Relaxed structures: Pbcn AlTaO4(010) on F-43m AlSb(110)

4 cells of AlTaO4(010) on 3 of AlSb(110), with [100] along [1-10]; the film is strained by −2.3% and −2.6% in the plane and +2.3% along its normal. The learned potential PET-MAD placed the film on the substrate, for up to three pairs of terminations. DFT then relaxed up to 6 Å on each side of the interface, with the rest of the substrate held and the rest of the film rigid, and the same atoms of each slab alone.

The interface (65 Al, 128 O, 33 Sb and 32 Ta atoms), relaxed in r2SCAN+rVV10:
258
Lattice="4.3594 0 0 0 18.4956 0 0 0 60.48" pbc="T T F"
Sb 2.175 1.735 7.28
Sb 2.175 7.9 7.28
Sb 2.175 14.065 7.28
Al 4.353 0.486 8.091
Al 4.353 6.652 8.091
Al 4.353 12.817 8.091
Al 2.182 3.056 9.608
Al 2.182 9.221 9.608
Al 2.182 15.386 9.608
Sb 0.002 4.606 9.747
Sb 0.002 10.772 9.747
Sb 0.002 16.937 9.747
Al 4.359 0.021 11.906
Sb 2.181 1.571 11.861
Al 4.359 6.186 11.906
Sb 2.181 7.736 11.861
Al 4.359 12.351 11.906
Sb 2.181 13.901 11.861
Al 2.18 3.083 14.063
Sb 0 4.624 14.063
Al 2.18 9.248 14.063
Sb 0 10.789 14.063
Al 2.18 15.413 14.063
Sb 0 16.954 14.063
Al 0 0 16.243
Sb 2.18 1.541 16.243
Al 0 6.165 16.243
Sb 2.18 7.707 16.243
Al 0 12.33 16.243
Sb 2.18 13.872 16.243
Al 2.18 3.083 18.423
Sb 0 4.624 18.423
Al 2.18 9.248 18.423
Sb 0 10.789 18.423
Al 2.18 15.413 18.423
Sb 0 16.954 18.423
Al 0 0 20.603
Sb 2.18 1.541 20.603
Al 0 6.165 20.603
Sb 2.18 7.707 20.603
Al 0 12.33 20.603
Sb 2.18 13.872 20.603
Al 2.18 3.083 22.782
Sb 0 4.624 22.782
Al 2.18 9.248 22.782
Sb 0 10.789 22.782
Al 2.18 15.413 22.782
Sb 0 16.954 22.782
Sb 2.168 1.426 24.789
Sb 2.165 13.792 24.885
Al 0.026 6.165 25.035
Sb 2.199 7.77 25.027
Al 4.351 12.264 25.041
Al 4.337 18.46 24.968
Al 2.065 15.597 26.787
Al 2.309 2.909 26.911
Sb 0.126 4.364 27.078
Sb 4.249 17.035 27.199
Al 2.228 9.312 27.264
Sb 0.021 10.896 27.43
Sb 2.458 7.197 28.859
Sb 2.15 1.335 28.978
Sb 2.031 14.373 29.086
Al 0.344 5.789 29.291
Al 4.137 12.86 29.347
Al 4.262 18.432 29.673
O 0.831 5.471 31.076
O 3.55 12.445 31.12
O 3.462 17.284 31.092
O 1.101 10.092 31.288
O 0.759 0.713 31.383
O 3.284 3.469 31.428
Al 2.231 15.891 31.435
Al 2.096 2.085 31.483
Al 2.158 6.857 31.49
O 3.318 8.244 31.536
O 0.896 14.639 31.609
Al 2.271 11.304 31.691
Ta 4.327 4.447 32.547
Ta 0.114 9.121 32.597
Ta 4.292 13.572 32.683
Ta 4.261 18.19 32.696
O 2.965 1.178 32.84
O 1.193 2.94 32.836
O 3.027 5.9 32.794
O 1.329 16.837 32.797
O 1.208 7.546 32.878
O 1.339 12.215 32.908
O 3.065 15.102 32.868
O 3.217 10.601 33.007
O 0.9 0.556 34.294
O 3.346 3.627 34.277
O 0.937 5.204 34.293
O 3.381 8.252 34.328
O 0.922 14.42 34.328
O 1.011 9.821 34.378
O 3.358 12.893 34.397
O 3.349 17.464 34.363
Ta 2.15 2.112 34.516
Ta 2.18 6.733 34.542
Ta 2.13 15.93 34.547
Ta 2.178 11.331 34.653
Al 4.339 4.409 35.682
Al 4.347 9.001 35.717
Al 4.333 13.667 35.75
Al 4.332 18.291 35.727
O 3.286 1.304 35.82
O 0.991 2.878 35.815
O 3.309 5.918 35.833
O 1.021 7.501 35.843
O 3.293 15.18 35.843
O 0.997 16.756 35.824
O 3.338 10.535 35.882
O 1.006 12.157 35.877
O 0.994 0.565 37.141
O 3.321 3.624 37.139
O 0.994 5.188 37.141
O 3.321 8.248 37.139
O 0.994 9.812 37.141
O 3.321 12.872 37.139
O 0.994 14.436 37.141
O 3.321 17.496 37.139
Al 4.338 2.095 37.251
Al 4.338 6.719 37.251
Al 4.338 11.343 37.251
Al 4.338 15.967 37.251
Ta 2.158 4.405 38.426
Ta 2.158 9.029 38.426
Ta 2.158 13.653 38.426
Ta 2.158 18.276 38.426
O 3.348 1.328 38.648
O 0.969 2.858 38.648
O 3.348 5.952 38.648
O 0.969 7.482 38.648
O 3.348 10.576 38.648
O 0.969 12.106 38.648
O 3.348 15.2 38.648
O 0.969 16.73 38.648
O 1.164 0.545 40.091
O 3.145 3.64 40.091
O 1.164 5.169 40.091
O 3.145 8.264 40.091
O 1.164 9.793 40.091
O 3.145 12.888 40.091
O 1.164 14.416 40.091
O 3.145 17.512 40.091
Ta 4.334 2.091 40.312
Ta 4.334 6.715 40.312
Ta 4.334 11.339 40.312
Ta 4.334 15.963 40.312
Al 2.155 4.406 41.487
Al 2.155 9.03 41.487
Al 2.155 13.654 41.487
Al 2.155 18.277 41.487
O 3.176 1.309 41.601
O 1.139 2.875 41.597
O 3.176 5.933 41.601
O 1.139 7.499 41.597
O 3.176 10.557 41.601
O 1.139 12.123 41.597
O 3.176 15.181 41.601
O 1.139 16.747 41.597
O 1.139 0.566 42.899
O 3.178 3.621 42.896
O 1.139 5.19 42.899
O 3.178 8.245 42.896
O 1.139 9.813 42.899
O 3.178 12.869 42.896
O 1.139 14.437 42.899
O 3.178 17.492 42.896
Al 2.157 2.094 43.011
Al 2.157 6.718 43.011
Al 2.157 11.342 43.011
Al 2.157 15.966 43.011
Ta 4.335 4.406 44.185
Ta 4.335 9.03 44.185
Ta 4.335 13.653 44.185
Ta 4.335 18.277 44.185
O 3.147 1.329 44.408
O 1.163 2.857 44.408
O 3.147 5.953 44.408
O 1.163 7.481 44.408
O 3.147 10.577 44.408
O 1.163 12.105 44.408
O 3.147 15.201 44.408
O 1.163 16.729 44.408
O 3.348 3.642 45.849
O 3.348 8.266 45.849
O 3.348 12.89 45.849
O 3.348 17.514 45.849
O 0.971 0.546 45.85
O 0.971 5.17 45.85
O 0.971 9.794 45.85
O 0.971 14.418 45.85
Ta 2.158 2.096 46.072
Ta 2.158 6.72 46.072
Ta 2.158 11.344 46.072
Ta 2.158 15.968 46.072
Al 4.338 4.407 47.246
Al 4.338 9.031 47.246
Al 4.338 13.655 47.246
Al 4.338 18.279 47.246
O 3.318 1.311 47.359
O 0.997 2.879 47.36
O 3.318 5.935 47.359
O 0.997 7.503 47.36
O 3.318 10.559 47.359
O 0.997 12.127 47.36
O 3.318 15.183 47.359
O 0.997 16.751 47.36
O 1.002 0.587 48.645
O 3.312 3.606 48.645
O 1.002 5.211 48.645
O 3.312 8.229 48.645
O 1.002 9.835 48.645
O 3.312 12.853 48.645
O 1.002 14.459 48.645
O 3.312 17.477 48.645
Al 4.336 2.096 48.81
Al 4.336 6.72 48.81
Al 4.336 11.344 48.81
Al 4.336 15.967 48.81
Ta 2.156 4.405 49.887
Ta 2.156 9.029 49.887
Ta 2.156 13.653 49.887
Ta 2.156 18.277 49.887
O 3.366 1.292 50.205
O 0.947 2.898 50.203
O 3.366 5.916 50.205
O 0.947 7.522 50.203
O 3.366 10.54 50.205
O 0.947 12.146 50.203
O 3.366 15.164 50.205
O 0.947 16.77 50.203
O 1.206 0.641 51.591
O 3.102 3.548 51.591
O 1.206 5.265 51.591
O 3.102 8.172 51.591
O 1.206 9.889 51.591
O 3.102 12.796 51.591
O 1.206 14.512 51.591
O 3.102 17.42 51.591
Ta 4.33 2.09 51.974
Ta 4.33 6.714 51.974
Ta 4.33 11.338 51.974
Ta 4.33 15.962 51.974
Al 2.152 4.403 52.805
Al 2.152 9.027 52.805
Al 2.152 13.651 52.805
Al 2.152 18.274 52.805
O 3.304 1.07 53.199
O 1.001 3.112 53.196
O 3.304 5.694 53.199
O 1.001 7.736 53.196
O 3.304 10.318 53.199
O 1.001 12.36 53.196
O 3.304 14.941 53.199
O 1.001 16.984 53.196

The strained slab of Pbcn AlTaO4(010) alone (32 Al, 128 O and 32 Ta atoms), relaxed in r2SCAN+rVV10:
192
Lattice="4.3594 0 0 0 18.4956 0 0 0 35.84" pbc="T T F"
O 1.012 0.781 6.975
O 3.307 3.359 6.974
O 1.012 5.405 6.975
O 3.307 7.983 6.974
O 1.012 10.029 6.975
O 3.307 12.607 6.974
O 1.012 14.652 6.975
O 3.307 17.23 6.974
Al 2.159 2.07 7.373
Al 2.159 6.694 7.373
Al 2.159 11.318 7.373
Al 2.159 15.941 7.373
Ta 4.339 4.381 8.191
Ta 4.339 9.005 8.191
Ta 4.339 13.629 8.191
Ta 4.339 18.253 8.191
O 3.109 1.214 8.589
O 1.211 2.926 8.589
O 3.109 5.838 8.589
O 1.211 7.55 8.589
O 3.109 10.462 8.589
O 1.211 12.174 8.589
O 3.109 15.086 8.589
O 1.211 16.798 8.589
O 0.953 0.559 9.967
O 3.368 3.582 9.967
O 0.953 5.183 9.967
O 3.368 8.206 9.967
O 0.953 9.807 9.967
O 3.368 12.83 9.967
O 0.953 14.431 9.967
O 3.368 17.454 9.967
Ta 2.16 2.07 10.284
Ta 2.16 6.694 10.284
Ta 2.16 11.318 10.284
Ta 2.16 15.942 10.284
Al 4.34 4.383 11.356
Al 4.34 9.007 11.356
Al 4.34 13.631 11.356
Al 4.34 18.255 11.356
O 3.316 1.266 11.532
O 1.005 2.876 11.532
O 3.316 5.89 11.532
O 1.005 7.499 11.532
O 3.316 10.514 11.532
O 1.005 12.123 11.531
O 3.316 15.138 11.532
O 1.005 16.747 11.532
O 0.997 0.542 12.811
O 3.323 3.601 12.809
O 0.997 5.166 12.811
O 3.323 8.225 12.809
O 0.997 9.789 12.811
O 3.323 12.849 12.809
O 0.997 14.413 12.811
O 3.323 17.473 12.809
Al 4.34 2.072 12.921
Al 4.34 6.696 12.921
Al 4.34 11.32 12.921
Al 4.34 15.944 12.921
Ta 2.16 4.382 14.097
Ta 2.16 9.006 14.097
Ta 2.16 13.63 14.097
Ta 2.16 18.254 14.097
O 3.35 1.305 14.319
O 0.971 2.835 14.318
O 3.35 5.929 14.319
O 0.971 7.459 14.318
O 3.35 10.553 14.319
O 0.971 12.083 14.318
O 3.35 15.177 14.319
O 0.971 16.707 14.318
O 1.167 0.522 15.761
O 3.148 3.618 15.761
O 1.167 5.146 15.761
O 3.148 8.241 15.761
O 1.167 9.77 15.761
O 3.148 12.865 15.761
O 1.167 14.394 15.761
O 3.148 17.489 15.761
Ta 4.337 2.068 15.983
Ta 4.337 6.692 15.983
Ta 4.337 11.316 15.983
Ta 4.337 15.94 15.983
Al 2.158 4.383 17.158
Al 2.158 9.007 17.158
Al 2.158 13.631 17.158
Al 2.158 18.255 17.158
O 3.178 1.286 17.271
O 1.142 2.852 17.267
O 3.178 5.91 17.271
O 1.142 7.476 17.267
O 3.178 10.534 17.271
O 1.142 12.1 17.267
O 3.178 15.158 17.271
O 1.142 16.724 17.267
O 1.142 0.543 18.57
O 3.181 3.598 18.566
O 1.142 5.167 18.57
O 3.181 8.222 18.566
O 1.142 9.791 18.57
O 3.181 12.846 18.566
O 1.142 14.415 18.57
O 3.181 17.47 18.566
Al 2.159 2.071 18.682
Al 2.159 6.695 18.682
Al 2.159 11.319 18.682
Al 2.159 15.943 18.682
Ta 4.338 4.383 19.855
Ta 4.338 9.007 19.855
Ta 4.338 13.631 19.855
Ta 4.338 18.254 19.855
O 3.149 1.306 20.078
O 1.166 2.834 20.078
O 3.149 5.93 20.078
O 1.166 7.458 20.078
O 3.149 10.554 20.078
O 1.166 12.082 20.078
O 3.149 15.178 20.078
O 1.166 16.706 20.078
O 0.973 0.523 21.52
O 3.351 3.619 21.52
O 0.973 5.147 21.52
O 3.351 8.243 21.52
O 0.973 9.771 21.52
O 3.351 12.867 21.52
O 0.973 14.395 21.52
O 3.351 17.491 21.52
Ta 2.16 2.073 21.742
Ta 2.16 6.697 21.742
Ta 2.16 11.321 21.742
Ta 2.16 15.945 21.742
Al 4.341 4.384 22.916
Al 4.341 9.008 22.916
Al 4.341 13.632 22.916
Al 4.341 18.256 22.916
O 3.321 1.288 23.029
O 0.999 2.856 23.03
O 3.321 5.912 23.029
O 0.999 7.48 23.03
O 3.321 10.536 23.029
O 0.999 12.104 23.03
O 3.321 15.16 23.029
O 0.999 16.728 23.03
O 1.004 0.564 24.315
O 3.314 3.583 24.315
O 1.004 5.188 24.315
O 3.314 8.207 24.315
O 1.004 9.812 24.315
O 3.314 12.831 24.315
O 1.004 14.436 24.315
O 3.314 17.454 24.315
Al 4.339 2.073 24.48
Al 4.339 6.697 24.48
Al 4.339 11.321 24.48
Al 4.339 15.945 24.48
Ta 2.158 4.382 25.557
Ta 2.158 9.006 25.557
Ta 2.158 13.63 25.557
Ta 2.158 18.254 25.557
O 3.369 1.269 25.875
O 0.95 2.875 25.874
O 3.369 5.893 25.875
O 0.95 7.499 25.874
O 3.369 10.517 25.875
O 0.95 12.123 25.874
O 3.369 15.141 25.875
O 0.95 16.747 25.874
O 1.209 0.618 27.262
O 3.104 3.525 27.261
O 1.209 5.242 27.262
O 3.104 8.149 27.261
O 1.209 9.866 27.262
O 3.104 12.773 27.261
O 1.209 14.489 27.262
O 3.104 17.397 27.261
Ta 4.333 2.067 27.644
Ta 4.333 6.691 27.644
Ta 4.333 11.315 27.644
Ta 4.333 15.939 27.644
Al 2.155 4.38 28.475
Al 2.155 9.004 28.475
Al 2.155 13.628 28.475
Al 2.155 18.252 28.475
O 3.307 1.047 28.87
O 1.003 3.089 28.866
O 3.307 5.671 28.87
O 1.003 7.713 28.866
O 3.307 10.295 28.87
O 1.003 12.337 28.866
O 3.307 14.919 28.87
O 1.003 16.961 28.866
